Relaxed structures: I4/mmm Mn2Au(001) on P42/mnm IrO2(110)

2 cells of Mn2Au(001) on 1 of IrO2(110), with [010] along [001]; the film is strained by −4.4% and −4.5% in the plane and +4.9% along its normal. The learned potential PET-MAD placed the film on the substrate, for up to three pairs of terminations. DFT then relaxed up to 6 Å on each side of the interface, with the rest of the substrate held and the rest of the film rigid, and the same atoms of each slab alone.

The interface (6 Au, 8 Ir, 12 Mn and 16 O atoms), relaxed in r2SCAN+rVV10:
42
Lattice="3.1588 0 0 0 6.3217 0 0 0 38.4" pbc="T T F"
O 3.158 0.019 6.986
Ir 1.58 0.017 8.133
O 1.579 1.975 8.099
O 1.58 4.38 8.093
Ir 0 3.179 8.219
O 3.158 0.012 9.385
O 3.158 3.142 10.136
O 1.579 1.211 11.331
Ir 1.579 3.159 11.334
O 1.58 5.105 11.322
Ir 0 6.32 11.329
O 0 3.161 12.554
O 0 0 13.297
O 1.587 1.944 14.499
Ir 0.01 3.158 14.489
O 1.587 4.373 14.499
Ir 1.583 6.319 14.522
O 0.006 6.316 15.74
O 0.033 3.156 16.436
Ir 1.622 3.155 17.623
O 1.596 1.201 17.707
O 1.596 5.108 17.71
Ir 0.008 6.316 17.833
O 0.034 3.151 19.01
Mn 1.294 1.439 19.692
Mn 1.293 4.875 19.696
Mn 2.929 3.154 21.042
Mn 2.896 6.314 21.061
Au 1.341 1.579 22.562
Au 1.341 4.73 22.562
Mn 2.923 3.154 24.064
Mn 2.925 6.315 24.066
Mn 1.346 1.573 25.431
Mn 1.346 4.734 25.431
Au 2.925 3.154 26.926
Au 2.925 6.315 26.926
Mn 1.346 1.573 28.422
Mn 1.346 4.734 28.422
Mn 2.925 3.154 29.863
Mn 2.925 6.315 29.863
Au 1.346 1.573 31.358
Au 1.346 4.734 31.358

The strained slab of I4/mmm Mn2Au(001) alone (6 Au and 12 Mn atoms), relaxed in r2SCAN+rVV10:
18
Lattice="3.1588 0 0 0 6.3217 0 0 0 25.6" pbc="T T F"
Mn 1.355 1.574 6.93
Mn 1.355 4.734 6.93
Mn 2.935 3.154 8.317
Mn 2.935 6.315 8.317
Au 1.355 1.574 9.869
Au 1.355 4.734 9.869
Mn 2.935 3.154 11.39
Mn 2.935 6.315 11.39
Mn 1.355 1.574 12.773
Mn 1.355 4.734 12.773
Au 2.935 3.154 14.269
Au 2.935 6.315 14.269
Mn 1.355 1.574 15.764
Mn 1.355 4.734 15.764
Mn 2.935 3.154 17.205
Mn 2.935 6.315 17.205
Au 1.355 1.574 18.701
Au 1.355 4.734 18.701
